Relaxed structures: P42/nmc ZrO2(101) on R-3m GaGeTe(0001)

2 cells of ZrO2(101) on 3 of GaGeTe(0001), with [1-1-1] along [10-10]; the film is strained by −2.4% and −3.8% in the plane and +5.9% along its normal. The learned potential PET-MAD placed the film on the substrate, for up to three pairs of terminations. DFT then relaxed up to 6 Å on each side of the interface, with the rest of the substrate held and the rest of the film rigid, and the same atoms of each slab alone.

The strained slab of P42/nmc ZrO2(101) alone (56 O and 28 Zr atoms), relaxed in r2SCAN+rVV10:
84
Lattice="0 7.0215 0 -6.0808 -3.5107 0 0 0 33.6" pbc="T T F"
O -5.33 0.933 6.602
O -2.29 2.689 6.602
O -5.212 -2.791 6.763
O -2.171 -1.036 6.763
Zr -3.237 0.802 7.503
Zr -0.197 2.557 7.503
Zr -3.226 4.303 7.516
Zr -0.186 6.058 7.516
O -4.331 -0.809 8.182
O -1.29 0.946 8.182
O -4.17 2.429 8.401
O -1.13 4.185 8.401
O -3.307 4.444 9.637
O -0.266 6.199 9.637
O -3.126 0.616 9.883
O -0.086 2.371 9.883
Zr -4.212 2.497 10.469
Zr -1.172 4.253 10.469
Zr -4.233 -0.977 10.622
Zr -1.193 0.778 10.622
O -5.321 0.906 11.172
O -2.28 2.662 11.172
O -5.127 -2.936 11.473
O -2.086 -1.18 11.473
O -4.296 -0.861 12.726
O -1.256 0.895 12.726
O -4.077 2.259 13.069
O -1.037 4.014 13.069
Zr -5.17 -2.862 13.545
Zr -2.129 -1.106 13.545
Zr -5.209 0.71 13.792
Zr -2.169 2.466 13.792
O -3.264 4.37 14.273
O -0.224 6.125 14.273
O -3.042 0.467 14.611
O -0.001 2.222 14.611
O -5.28 0.842 15.86
O -2.239 2.598 15.86
O -5.06 3.962 16.202
O -2.02 5.718 16.202
Zr -3.113 0.597 16.679
Zr -0.072 2.352 16.679
Zr -3.152 4.169 16.926
Zr -0.112 5.924 16.926
O -4.248 -0.948 17.407
O -1.207 0.807 17.407
O -4.025 2.17 17.745
O -0.984 3.925 17.745
O -3.222 4.301 18.993
O -0.182 6.056 18.993
O -6.044 -1.356 19.336
O -3.003 0.399 19.336
Zr -4.096 2.3 19.812
Zr -1.056 4.055 19.812
Zr -4.135 -1.15 20.059
Zr -1.095 0.606 20.059
O -5.231 0.755 20.54
O -2.191 2.51 20.54
O -5.008 3.873 20.878
O -1.968 5.628 20.878
O -4.179 -1.073 22.124
O -1.139 0.682 22.124
O -3.98 2.098 22.432
O -0.94 3.853 22.432
Zr -5.067 3.989 22.982
Zr -2.027 5.744 22.982
Zr -5.09 0.507 23.121
Zr -2.05 2.263 23.121
O -3.137 4.155 23.708
O -0.096 5.91 23.708
O -5.995 -1.444 23.961
O -2.954 0.312 23.961
O -5.14 0.582 25.183
O -2.099 2.337 25.183
O -4.962 3.811 25.404
O -1.922 5.566 25.404
Zr -6.077 -1.297 26.08
Zr -3.036 0.459 26.08
Zr -6.048 2.209 26.082
Zr -3.007 3.964 26.082
O -4.089 -1.221 26.826
O -1.048 0.534 26.826
O -3.985 2.069 26.997
O -0.944 3.825 26.997
